Relaxed point defects in Na2GaAlSe4 (I-42m)

Each is one defect in a periodic cell, named by the atoms that it adds and removes. Nearby atoms may have rearranged, and its site needn't be the most stable one. Unless it was free, the lattice is the bulk crystal's, which may come from another functional.

Ga in place of one Se atom (Al6Ga7Na12Se23, charge -3), relaxed in r2SCAN:
48
Lattice="7.6302 -7.6302 0 7.6302 7.6302 0 3.8151 3.8151 9.5429" pbc="T T T"
Ga 7.933 -7.309 0.039
Na 7.388 -4.007 0.007
Na 3.585 -0.247 0.011
Al 3.095 3.089 0.611
Se 10.06 4.994 1.527
Ga 9.176 -6.05 1.636
Se 10.35 -2.298 1.592
Se 6.286 -1.336 1.574
Se 8.88 1.25 1.574
Se 12.635 2.447 1.55
Se 5.331 2.716 1.606
Se 6.518 6.514 1.641
Na 7.811 -3.799 3.139
Al 7.604 -0.022 3.127
Na 3.839 0.248 3.123
Na 7.618 4.146 3.149
Ga 11.636 -3.615 3.17
Na 11.783 -0.004 3.151
Ga 11.385 3.773 3.152
Al 7.886 7.877 3.16
Se 10.251 -4.998 4.614
Se 8.881 -1.308 4.715
Se 6.326 1.251 4.728
Se 14.008 1.347 4.794
Se 10.099 2.466 4.755
Se 12.677 5.052 4.766
Se 8.987 6.374 4.787
Se 5.194 5.186 4.908
Ga 7.574 -0.068 6.331
Na 15.36 3.708 6.329
Al 11.394 3.758 6.35
Na 11.335 7.721 6.323
Na 11.463 -0.088 6.386
Al 3.794 3.787 6.352
Na 7.539 3.813 6.383
Ga 7.744 7.733 6.41
Se 16.718 1.461 7.744
Se 10.125 -2.509 7.813
Se 5.117 2.488 7.822
Se 6.387 6.361 7.847
Se 12.658 2.44 7.919
Se 10.089 5.031 7.919
Se 13.887 6.233 7.872
Se 8.832 1.199 8.002
Na 15.653 3.522 9.505
Ga 11.414 3.778 9.518
Al 15.125 7.484 9.51
Na 11.13 8.022 9.499

Ga in place of one Se atom (Al6Ga7Na12Se23, charge +2, atomic moments summing to 0.6 μB), loosely relaxed in r2SCAN:
48
Lattice="7.6302 -7.6302 0 7.6302 7.6302 0 3.8151 3.8151 9.5429" pbc="T T T"
Se 10.099 -2.61 1.528
Se 13.892 -1.325 1.507
Se 6.417 -1.199 1.547
Se 5.05 2.435 1.526
Se 9.033 1.36 1.568
Se 12.903 2.597 1.577
Se 10.291 5.165 1.56
Ga 15.447 1.374 2.2
Al 7.712 0.086 3.142
Na 11.24 0.102 3.131
Ga 3.768 3.73 3.079
Na 7.616 -3.29 3.215
Na 4.1 -0.066 3.197
Na 7.864 3.557 3.155
Ga 11.568 3.896 3.194
Al 6.748 6.644 3.792
Se 9.002 -1.21 4.722
Se 6.414 1.35 4.731
Se 2.54 2.484 4.747
Se 10.264 2.548 4.726
Se 5.077 5.064 4.673
Se 13.866 1.123 4.768
Se 12.833 5.171 4.824
Se 8.833 6.186 4.776
Na 11.394 0.006 6.349
Ga 7.703 0.058 6.336
Na 7.697 3.777 6.348
Al 11.507 3.842 6.347
Al 3.791 3.749 6.374
Na 15.311 3.829 6.384
Ga 7.662 7.57 6.428
Na 11.517 7.654 6.395
Se 10.125 -2.533 7.846
Se 9.021 1.36 7.93
Se 5.14 2.516 7.913
Se 12.818 2.568 7.907
Se 10.235 5.157 7.906
Se 14.073 6.39 7.949
Se 6.278 6.273 7.966
Se 8.931 8.89 7.974
Na 11.46 0.274 9.448
Ga 11.509 -3.735 9.462
Al 7.746 0.069 9.496
Na 7.862 3.779 9.461
Na 15.257 3.841 9.49
Ga 11.551 3.895 9.492
Al 7.602 7.57 9.501
Na 11.549 7.619 9.517

Ga in place of one Se atom (Al6Ga7Na12Se23, charge -2, atomic moments summing to 0.3 μB), loosely relaxed in r2SCAN:
48
Lattice="7.6302 -7.6302 0 7.6302 7.6302 0 3.8151 3.8151 9.5429" pbc="T T T"
Na 11.785 -0.199 0.024
Na 7.43 4.125 0.025
Al 11.011 -4.23 0.25
Ga 9.288 -5.932 1.516
Se 10.17 5.111 1.539
Se 10.255 -2.328 1.636
Se 6.338 -1.286 1.581
Se 8.923 1.328 1.571
Se 12.741 2.54 1.55
Se 5.261 2.614 1.643
Se 6.513 6.497 1.639
Al 7.658 0.036 3.136
Al 7.911 7.911 3.103
Ga 11.489 -3.751 3.164
Na 7.693 -3.701 3.209
Na 11.763 -0.002 3.155
Na 3.925 0.112 3.203
Ga 11.455 3.834 3.158
Na 7.623 4.121 3.155
Se 10.147 -5.098 4.697
Se 8.9 -1.282 4.722
Se 6.345 1.268 4.731
Se 10.133 2.503 4.712
Se 14.008 1.339 4.77
Se 5.115 5.11 4.834
Se 12.727 5.097 4.806
Se 8.979 6.38 4.759
Ga 7.584 -0.053 6.34
Na 11.356 -0.149 6.328
Na 7.497 3.71 6.326
Al 3.772 3.767 6.348
Al 11.403 3.768 6.337
Na 15.278 3.593 6.424
Ga 7.614 7.603 6.351
Na 11.237 7.624 6.414
Se 10.06 -2.594 7.831
Se 5.039 2.419 7.828
Se 6.241 6.226 7.759
Se 12.675 2.476 7.92
Se 10.101 5.041 7.911
Se 13.93 6.286 7.932
Se 8.891 1.257 7.956
Se 8.743 8.737 8.145
Na 11.326 0.03 9.488
Na 7.63 3.694 9.482
Ga 11.458 3.836 9.522
Ga 4.109 4.095 9.541
Al 15.214 7.578 9.509

Ga in place of one Na atom (Al6Ga7Na11Se24, charge +2), loosely relaxed in r2SCAN:
48
Lattice="7.6302 -7.6302 0 7.6302 7.6302 0 3.8151 3.8151 9.5429" pbc="T T T"
Na 11.578 -0.093 0.005
Na 3.602 0.153 0.008
Ga 7.604 0.286 0.02
Na 7.372 4.134 0.021
Se 13.108 2.973 1.247
Se 5.186 2.562 1.52
Se 10.194 -2.543 1.63
Se 13.913 -1.191 1.591
Se 6.136 -0.95 1.614
Se 1.368 1.232 1.63
Se 9.092 1.261 1.611
Se 10.119 5.041 1.664
Na 7.98 -4.014 3
Al 7.825 0.001 3.214
Na 3.698 0.082 3.215
Ga 3.912 3.788 3.173
Na 7.708 3.762 3.186
Ga 11.616 3.876 3.184
Al 7.683 7.591 3.19
Na 11.608 -0.252 3.334
Se 10.306 2.362 4.602
Se 9.007 -1.405 4.733
Se 6.414 1.191 4.736
Se 2.632 2.423 4.738
Se 14.014 1.234 4.763
Se 5.219 5.005 4.822
Se 8.987 6.284 4.751
Se 12.887 4.941 4.938
Na 15.499 3.618 6.2
Ga 7.591 -0.238 6.27
Al 11.399 3.624 6.33
Na 7.583 3.976 6.341
Al 3.863 3.724 6.356
Na 11.477 7.548 6.376
Ga 7.688 7.577 6.351
Na 11.693 -0.359 6.518
Se 10.207 5.119 7.808
Se 10.185 -2.553 7.859
Se 8.57 1.5 7.898
Se 13.993 6.174 7.945
Se 6.414 6.269 7.945
Se 16.486 1.347 7.966
Se 5.08 2.459 7.997
Se 12.288 2.152 8.235
Ga 11.452 -3.747 9.539
Al 15.234 0.001 9.535
Ga 10.325 1.129 9.512
Al 15.026 7.675 9.479

Ga in place of one Na atom (Al6Ga7Na11Se24, charge +1, atomic moments summing to 0.6 μB), relaxed in r2SCAN:
48
Lattice="7.6302 -7.6302 0 7.6302 7.6302 0 3.8151 3.8151 9.5429" pbc="T T T"
Ga 7.643 -7.577 0.002
Na 3.665 0.11 0.002
Na 7.451 4.033 0.002
Se 12.857 2.699 1.448
Se 6.242 -1.12 1.546
Se 5.147 2.542 1.538
Se 10.172 -2.541 1.604
Se 13.93 -1.24 1.578
Se 1.359 1.241 1.632
Se 9.022 1.282 1.626
Se 10.1 5.07 1.632
Na 7.857 -3.994 2.972
Na 3.749 0.029 3.204
Al 7.748 -0.02 3.193
Na 7.706 3.746 3.175
Ga 3.875 3.8 3.174
Ga 11.51 3.832 3.188
Al 7.667 7.588 3.177
Na 11.554 -0.143 3.297
Se 8.977 -1.365 4.744
Se 6.397 1.224 4.74
Se 10.218 2.435 4.712
Se 2.589 2.457 4.749
Se 8.963 6.301 4.749
Se 14.009 1.247 4.753
Se 12.819 5.044 4.833
Se 5.18 5.05 4.808
Na 15.378 3.675 6.236
Ga 7.634 -0.132 6.313
Al 11.438 3.748 6.329
Na 7.622 3.917 6.339
Al 3.845 3.761 6.351
Na 11.494 7.548 6.364
Ga 7.684 7.597 6.354
Na 11.656 -0.234 6.547
Se 10.177 -2.54 7.891
Se 10.186 5.149 7.855
Se 13.971 6.249 7.929
Se 6.398 6.283 7.934
Se 16.518 1.334 7.975
Se 8.744 1.395 7.989
Se 12.573 2.406 8.044
Se 5.098 2.494 7.969
Al 15.234 -0.003 9.529
Ga 10.695 0.752 9.527
Na 15.336 3.779 9.54
Ga 11.459 4.007 9.52
Al 15.092 7.632 9.535

Al in place of one Se atom (Al7Ga6Na12Se23, charge +1), relaxed in r2SCAN:
48
Lattice="7.6302 -7.6302 0 7.6302 7.6302 0 3.8151 3.8151 9.5429" pbc="T T T"
Se 9.612 -3.269 1.568
Se 6.355 -1.281 1.565
Se 14.282 -0.974 1.589
Se 8.936 1.341 1.607
Se 4.354 1.974 1.566
Se 12.8 2.596 1.564
Se 10.234 5.171 1.561
Al 9.349 -5.899 1.672
Al 7.643 0.025 3.142
Na 11.74 0.215 3.203
Ga 11.481 3.849 3.197
Na 7.844 4.124 3.192
Na 7.277 -3.624 3.317
Na 4.007 -0.362 3.309
Al 15.529 0.278 3.284
Ga 3.592 3.586 3.318
Se 12.651 -2.603 4.556
Se 8.9 -1.308 4.698
Se 6.304 1.271 4.7
Se 10.145 2.526 4.72
Se 14.022 1.39 4.834
Se 9.006 6.399 4.833
Se 12.728 5.098 4.885
Se 2.432 2.433 5.037
Na 11.354 -0.061 6.287
Ga 7.583 -0.036 6.293
Na 7.561 3.749 6.288
Al 11.471 -3.787 6.365
Ga 15.309 0.062 6.385
Al 11.395 3.765 6.4
Na 15.219 3.814 6.406
Na 11.411 7.588 6.403
Se 13.867 -1.373 7.665
Se 10.203 -2.444 7.859
Se 8.914 1.277 7.868
Se 5.192 2.592 7.867
Se 12.72 2.506 7.963
Se 10.122 5.089 7.952
Se 13.96 6.339 7.962
Se 16.463 1.204 8.27
Na 11.122 0.163 9.37
Na 7.81 3.474 9.369
Al 7.367 7.366 9.414
Ga 11.833 -3.41 9.477
Al 7.653 0.017 9.495
Ga 11.479 3.863 9.537
Na 15.645 3.983 9.498
Na 11.633 8.025 9.499

Al in place of one Se atom (Al7Ga6Na12Se23, charge +3), loosely relaxed in r2SCAN:
48
Lattice="7.6302 -7.6302 0 7.6302 7.6302 0 3.8151 3.8151 9.5429" pbc="T T T"
Ga 7.661 0.027 0.001
Ga 0.262 0.244 0.132
Al 2.047 2.038 0.797
Se 6.403 6.393 1.439
Se 9.775 -3.084 1.508
Se 4.561 2.145 1.499
Se 6.349 -1.289 1.592
Se 8.935 1.307 1.622
Se 12.774 2.557 1.594
Se 10.193 5.147 1.591
Al 7.63 -0.007 3.175
Na 11.218 0.285 3.213
Na 7.896 3.576 3.217
Ga 11.466 3.838 3.212
Na 7.277 -3.679 3.26
Na 3.954 -0.348 3.266
Ga 3.662 3.648 3.253
Al 6.848 6.841 3.701
Se 12.72 -2.538 4.574
Se 8.929 -1.309 4.724
Se 6.324 1.292 4.72
Se 13.875 1.206 4.817
Se 10.164 2.535 4.795
Se 8.837 6.235 4.826
Se 12.743 5.108 4.867
Se 2.53 2.505 4.986
Ga 7.622 -0.011 6.313
Ga 7.764 7.762 6.348
Na 11.372 0.058 6.36
Na 7.693 3.748 6.368
Al 11.441 3.804 6.42
Na 15.298 4.004 6.393
Na 11.652 7.655 6.398
Al 3.876 3.863 6.468
Se 13.918 -1.332 7.905
Se 8.917 1.284 7.899
Se 10.286 -2.413 8.005
Se 12.762 2.526 7.977
Se 5.229 2.64 8.003
Se 10.161 5.124 7.976
Se 13.982 6.345 7.955
Se 8.982 8.983 8.042
Al 15.28 0.022 9.398
Na 11.07 0.308 9.426
Na 7.943 3.433 9.432
Al 7.649 0.016 9.535
Na 15.408 4.085 9.505
Na 11.72 7.756 9.51

Al in place of one Se atom (Al7Ga6Na12Se23, charge -1), relaxed in r2SCAN:
48
Lattice="7.6302 -7.6302 0 7.6302 7.6302 0 3.8151 3.8151 9.5429" pbc="T T T"
Na 12.019 -0.118 0.027
Ga 0.519 0.231 0.016
Se 10.332 -2.153 1.592
Se 6.335 -1.303 1.572
Se 8.718 1.491 1.599
Se 4.255 2.183 1.586
Se 12.755 2.467 1.557
Se 10.223 5.054 1.558
Se 6.669 6.417 1.617
Al 9.169 -5.786 1.677
Al 7.583 0.058 3.14
Ga 11.221 -3.71 3.233
Na 7.558 -3.604 3.209
Na 3.784 -0.303 3.248
Na 11.939 -0.046 3.18
Ga 11.471 3.729 3.176
Na 7.674 4.021 3.206
Al 8.046 7.728 3.196
Se 8.866 -1.248 4.7
Se 6.234 1.249 4.72
Se 14.09 1.289 4.737
Se 10.147 2.441 4.742
Se 9.983 -5.02 4.844
Se 5.101 5.047 4.762
Se 12.72 5.041 4.818
Se 8.974 6.215 4.903
Na 11.3 -0.167 6.34
Ga 7.55 -0.032 6.323
Na 7.515 3.71 6.334
Al 11.405 -3.841 6.377
Al 11.377 3.749 6.364
Na 15.215 3.669 6.412
Na 11.363 7.538 6.399
Ga 7.625 7.601 6.36
Se 13.773 -1.229 7.83
Se 5.131 2.434 7.779
Se 10.199 -2.554 7.936
Se 8.903 1.226 7.938
Se 10.059 5.033 7.921
Se 13.94 6.275 7.935
Se 12.702 2.535 7.96
Se 8.907 8.774 8.101
Al 14.926 0.021 9.53
Na 11.376 0.13 9.529
Na 7.652 3.496 9.472
Ga 11.422 3.876 9.534
Al 15.268 7.528 9.51
Na 11.583 7.93 9.521

Al in place of one Se atom (Al7Ga6Na12Se23, charge -3), loosely relaxed in r2SCAN:
48
Lattice="7.6302 -7.6302 0 7.6302 7.6302 0 3.8151 3.8151 9.5429" pbc="T T T"
Ga 7.997 -7.228 0.046
Na 11.902 -0.199 0.027
Na 7.437 4.241 0.035
Al 11.05 -4.206 0.294
Al 9.362 -5.849 1.549
Se 10.108 5.039 1.535
Se 10.376 -2.192 1.649
Se 6.298 -1.312 1.582
Se 8.889 1.296 1.576
Se 12.672 2.494 1.571
Se 6.58 6.572 1.648
Se 5.408 2.743 1.669
Ga 11.545 -3.69 3.141
Al 7.62 0.011 3.133
Al 7.987 7.982 3.1
Na 7.588 -3.757 3.164
Na 3.86 0.037 3.164
Na 11.836 -0.02 3.161
Ga 11.371 3.77 3.159
Na 7.604 4.199 3.16
Se 10.177 -5.073 4.64
Se 8.851 -1.317 4.717
Se 6.304 1.227 4.738
Se 14.01 1.35 4.788
Se 10.075 2.459 4.75
Se 12.666 5.051 4.787
Se 8.99 6.388 4.778
Se 5.138 5.136 4.868
Na 11.351 -0.193 6.349
Ga 7.55 -0.088 6.343
Na 7.46 3.704 6.345
Al 11.366 3.739 6.347
Al 3.774 3.763 6.337
Ga 7.604 7.596 6.349
Na 15.295 3.589 6.398
Na 11.246 7.655 6.404
Se 10.051 -2.6 7.801
Se 5.037 2.43 7.819
Se 6.258 6.231 7.761
Se 12.641 2.448 7.924
Se 10.071 5.014 7.918
Se 13.888 6.237 7.925
Se 8.851 1.207 7.976
Se 8.755 8.745 8.118
Na 11.329 -0.032 9.529
Na 7.54 3.689 9.521
Ga 11.428 3.811 9.529
Al 15.164 7.519 9.518

Al in place of one Se atom (Al7Ga6Na12Se23, charge +2, atomic moments summing to 0.4 μB), relaxed in r2SCAN:
48
Lattice="7.6302 -7.6302 0 7.6302 7.6302 0 3.8151 3.8151 9.5429" pbc="T T T"
Se 9.624 -3.26 1.57
Se 6.373 -1.261 1.571
Se 14.187 -1.072 1.573
Se 8.951 1.348 1.613
Al 1.791 1.791 1.606
Se 4.369 1.991 1.567
Se 12.8 2.598 1.567
Se 10.231 5.173 1.566
Al 7.661 0.038 3.158
Al 15.411 0.153 3.24
Na 11.631 0.25 3.204
Ga 11.481 3.852 3.202
Na 7.875 4.011 3.201
Na 7.25 -3.549 3.294
Na 4.079 -0.381 3.293
Ga 3.612 3.611 3.339
Se 12.666 -2.584 4.58
Se 8.911 -1.312 4.709
Se 6.308 1.284 4.709
Se 10.152 2.531 4.737
Se 14.048 1.393 4.769
Se 9.011 6.419 4.774
Se 12.729 5.1 4.894
Se 2.452 2.444 5.046
Ga 7.589 -0.032 6.293
Na 11.324 -0.026 6.306
Na 7.59 3.729 6.309
Ga 15.323 0.074 6.364
Al 11.401 3.773 6.409
Na 15.208 3.841 6.384
Al 3.859 3.859 6.383
Na 11.457 7.575 6.383
Se 13.863 -1.368 7.677
Se 10.225 -2.435 7.927
Se 8.907 1.281 7.866
Se 5.2 2.603 7.931
Se 12.735 2.51 7.962
Se 10.128 5.107 7.954
Se 13.967 6.342 7.956
Se 16.477 1.219 8.234
Al 15.025 -0.233 9.396
Na 11.099 0.252 9.382
Na 7.884 3.461 9.391
Ga 11.7 -3.556 9.519
Al 7.652 0.021 9.5
Ga 11.494 3.878 9.534
Na 15.511 4.026 9.482
Na 11.658 7.886 9.483

Al in place of one Se atom (Al7Ga6Na12Se23, charge -2, atomic moments summing to 0.4 μB), relaxed in r2SCAN:
48
Lattice="7.6302 -7.6302 0 7.6302 7.6302 0 3.8151 3.8151 9.5429" pbc="T T T"
Al 11.214 -3.762 0.028
Ga 0.502 0.479 0.025
Se 10.351 -1.963 1.276
Se 6.403 -1.299 1.531
Se 10.307 5.157 1.538
Se 8.679 1.551 1.584
Se 4.141 2.124 1.577
Se 12.742 2.468 1.572
Se 6.719 6.501 1.592
Al 9.268 -5.757 1.902
Na 11.932 -0.171 3.112
Al 7.629 0.04 3.126
Na 7.036 3.868 3.142
Na 7.213 -3.692 3.19
Ga 11.408 3.751 3.157
Ga 10.328 -3.689 3.302
Al 7.989 7.742 3.264
Na 3.848 -0.164 3.396
Se 12.418 -2.66 4.649
Se 8.828 -1.358 4.69
Se 6.324 1.255 4.725
Se 10.12 2.419 4.685
Se 14.078 1.306 4.786
Se 12.654 5.084 4.786
Se 8.83 6.125 4.868
Se 2.645 1.971 5.227
Na 11.322 -0.34 6.291
Ga 7.621 -0.02 6.33
Na 15.556 3.491 6.337
Al 11.335 3.73 6.297
Na 7.379 4.006 6.312
Al 3.855 3.604 6.38
Ga 7.702 7.633 6.403
Na 11.363 7.295 6.52
Se 12.772 2.635 7.836
Se 10.189 -2.646 7.852
Se 13.764 -1.115 7.856
Se 9.051 1.169 7.93
Se 5.386 2.646 7.937
Se 10.036 4.98 7.891
Se 13.964 6.356 7.962
Se 9.057 8.666 8.174
Al 7.707 -0.038 9.508
Na 11.657 0.384 9.51
Na 7.853 3.548 9.46
Na 15.862 3.71 9.498
Ga 11.508 3.888 9.48
Na 11.775 8.161 9.524

Al in place of one Na atom (Al7Ga6Na11Se24, charge +2), loosely relaxed in r2SCAN:
48
Lattice="7.6302 -7.6302 0 7.6302 7.6302 0 3.8151 3.8151 9.5429" pbc="T T T"
Na 11.508 -0.151 0.004
Ga 7.605 0.296 0.022
Se 13.173 3.033 1.236
Se 5.151 2.552 1.518
Se 10.149 -2.564 1.634
Se 13.909 -1.227 1.592
Se 6.16 -0.954 1.624
Se 1.355 1.212 1.625
Se 9.095 1.278 1.606
Se 10.159 5.067 1.668
Na 7.969 -4.065 3.046
Al 7.834 0.027 3.22
Na 3.69 0.082 3.192
Ga 3.887 3.775 3.176
Na 7.729 3.805 3.16
Ga 11.649 3.903 3.189
Al 7.674 7.572 3.188
Na 11.608 -0.255 3.322
Se 10.331 2.385 4.592
Se 9.019 -1.378 4.741
Se 6.432 1.222 4.744
Se 2.62 2.405 4.747
Se 14.01 1.231 4.751
Se 5.196 5.002 4.815
Se 8.972 6.268 4.758
Se 12.913 4.955 4.957
Na 15.517 3.637 6.223
Ga 7.612 -0.201 6.281
Al 11.41 3.637 6.335
Na 7.537 3.932 6.331
Na 11.546 7.532 6.346
Ga 7.669 7.569 6.348
Al 3.851 3.716 6.358
Na 11.647 -0.365 6.499
Se 10.222 5.144 7.809
Se 10.167 -2.573 7.867
Se 8.644 1.516 7.908
Se 6.385 6.257 7.931
Se 16.455 1.336 7.976
Se 5.068 2.446 7.993
Se 14.021 6.21 7.96
Se 12.283 2.153 8.243
Ga 11.436 -3.774 9.541
Al 15.195 -0.017 9.534
Al 10.356 1.161 9.537
Na 7.417 3.969 9.541
Al 15.072 7.71 9.481
Na 11.146 7.89 9.518

Al in place of one Na atom (Al7Ga6Na11Se24, charge +1, atomic moments summing to 0.5 μB), relaxed in r2SCAN:
48
Lattice="7.6302 -7.6302 0 7.6302 7.6302 0 3.8151 3.8151 9.5429" pbc="T T T"
Al 6.855 -3.004 0.005
Se 12.922 2.77 1.437
Se 6.247 -1.122 1.541
Se 5.132 2.539 1.536
Se 10.157 -2.549 1.608
Se 13.92 -1.245 1.58
Se 1.349 1.229 1.625
Se 9.028 1.287 1.62
Se 10.11 5.087 1.633
Na 7.884 -4.026 3.001
Na 3.735 0.029 3.193
Al 7.764 -0.019 3.192
Ga 3.866 3.794 3.175
Na 7.715 3.77 3.168
Ga 11.531 3.853 3.185
Al 7.661 7.581 3.176
Na 11.564 -0.145 3.305
Se 8.995 -1.36 4.744
Se 6.42 1.225 4.744
Se 14.001 1.244 4.748
Se 2.584 2.438 4.746
Se 10.231 2.451 4.696
Se 5.17 5.042 4.81
Se 8.954 6.292 4.751
Se 12.832 5.047 4.851
Na 15.39 3.672 6.246
Ga 7.658 -0.13 6.318
Al 11.436 3.749 6.334
Na 7.6 3.896 6.335
Na 11.539 7.541 6.346
Al 3.833 3.747 6.35
Ga 7.669 7.587 6.352
Na 11.639 -0.26 6.549
Se 10.158 -2.56 7.883
Se 10.19 5.167 7.854
Se 6.385 6.272 7.931
Se 13.998 6.263 7.942
Se 16.493 1.327 7.975
Se 8.783 1.41 8
Se 5.089 2.483 7.964
Se 12.53 2.382 8.056
Ga 11.445 -3.771 9.538
Al 15.211 -0.011 9.529
Na 15.323 3.749 9.539
Na 7.468 3.93 9.539
Ga 11.459 4.023 9.517
Al 15.111 7.657 9.54
Na 11.234 7.846 9.521

One Na vacancy (Al16Ga16Na31Se64, charge -1), relaxed in r2SCAN:
127
Lattice="0 15.2604 0 -15.2604 0 0 -7.6302 7.6302 12.7239" pbc="T T T"
Na -11.423 0.003 0.003
Na -3.837 0.001 0.002
Al -11.433 3.82 0.001
Na -7.629 3.818 0.005
Al -3.832 3.812 0.001
Ga -15.254 7.646 0.001
Na -11.429 7.636 0
Ga -7.631 7.645 0.001
Na -3.831 7.636 0.007
Al -11.437 11.445 -0.001
Al -3.826 11.449 0
Na -15.259 11.454 0.001
Se -13.926 1.221 1.606
Se -6.339 1.284 1.608
Se -10.135 2.539 1.583
Se -2.591 2.478 1.576
Se -12.677 5.15 1.575
Se -5.127 5.1 1.58
Se -8.925 6.356 1.599
Se -1.334 6.413 1.6
Se -13.968 8.946 1.609
Se -6.346 8.928 1.621
Se -10.145 10.16 1.581
Se -2.531 10.164 1.576
Se -12.731 12.735 1.573
Se -5.12 12.735 1.579
Se -8.913 13.971 1.608
Se -1.294 13.958 1.601
Na -15.266 3.811 2.202
Ga -11.424 3.841 3.183
Na -7.622 3.829 3.181
Ga -3.835 3.801 3.181
Na -11.45 7.648 3.181
Al -7.643 7.635 3.191
Na -3.822 7.636 3.196
Al -15.272 7.66 3.179
Na -15.254 11.461 3.178
Ga -11.437 11.456 3.184
Ga -3.819 11.45 3.185
Al -15.254 15.238 3.18
Na -3.826 15.246 3.18
Na -11.442 15.259 3.194
Al -7.625 15.259 3.19
Na -7.618 11.454 3.3
Se -13.961 6.374 4.741
Se -16.566 16.527 4.74
Se -17.822 5.118 4.777
Se -10.137 5.117 4.801
Se -6.343 6.337 4.755
Se -16.547 8.95 4.768
Se -8.925 8.924 4.774
Se -12.738 10.154 4.769
Se -5.101 10.163 4.798
Se -17.789 12.749 4.781
Se -10.159 12.739 4.808
Se -13.979 13.95 4.771
Se -6.338 13.976 4.774
Se -8.922 16.561 4.751
Se -12.706 17.782 4.768
Se -5.123 17.786 4.795
Na -15.259 3.828 5.979
Al -11.437 3.813 6.356
Na -7.633 3.814 6.363
Al -3.828 3.824 6.361
Na -11.447 7.645 6.365
Ga -7.621 7.629 6.369
Na -3.818 7.648 6.369
Ga -15.242 7.651 6.356
Na -15.262 11.445 6.362
Al -11.461 11.433 6.366
Al -19.068 11.465 6.37
Ga -15.28 15.258 6.357
Na -11.449 15.267 6.369
Ga -7.636 15.278 6.366
Na -3.818 15.282 6.364
Na -7.632 11.455 6.742
Se -12.735 5.111 7.922
Se -5.116 5.108 7.944
Se -16.552 6.354 7.943
Se -17.764 10.163 7.928
Se -12.764 12.729 7.929
Se -17.785 17.785 7.924
Se -10.152 17.79 7.942
Se -8.926 6.326 7.95
Se -13.964 8.924 7.984
Se -6.333 8.897 7.988
Se -10.19 10.146 7.954
Se -5.075 12.76 7.953
Se -16.563 13.973 7.972
Se -8.927 14.006 7.977
Se -13.97 16.546 7.956
Se -6.337 16.573 7.961
Na -15.249 19.072 9.413
Na -19.071 7.633 9.542
Al -15.265 7.626 9.54
Na -11.45 7.633 9.547
Al -7.651 7.61 9.542
Ga -19.054 11.444 9.544
Na -15.273 11.439 9.548
Ga -11.471 11.458 9.546
Na -19.063 15.269 9.545
Al -15.264 15.264 9.538
Na -11.442 15.266 9.541
Al -7.616 15.285 9.545
Ga -19.071 19.072 9.535
Ga -11.446 19.092 9.536
Na -7.643 19.07 9.545
Na -7.634 11.448 10.51
Se -16.548 8.922 11.121
Se -8.97 8.857 11.121
Se -20.3 10.119 11.146
Se -12.758 10.154 11.145
Se -21.555 14.037 11.12
Se -13.981 13.975 11.121
Se -16.548 16.566 11.114
Se -8.915 16.573 11.118
Se -20.354 17.785 11.146
Se -12.74 17.792 11.135
Se -17.781 20.365 11.142
Se -21.61 21.582 11.113
Se -13.973 21.59 11.115
Se -17.766 12.74 11.152
Se -10.223 12.779 11.153
Se -10.167 20.376 11.157
Ga -15.255 7.629 12.722
Na -15.262 19.079 12.718
Ga -7.632 22.883 12.721
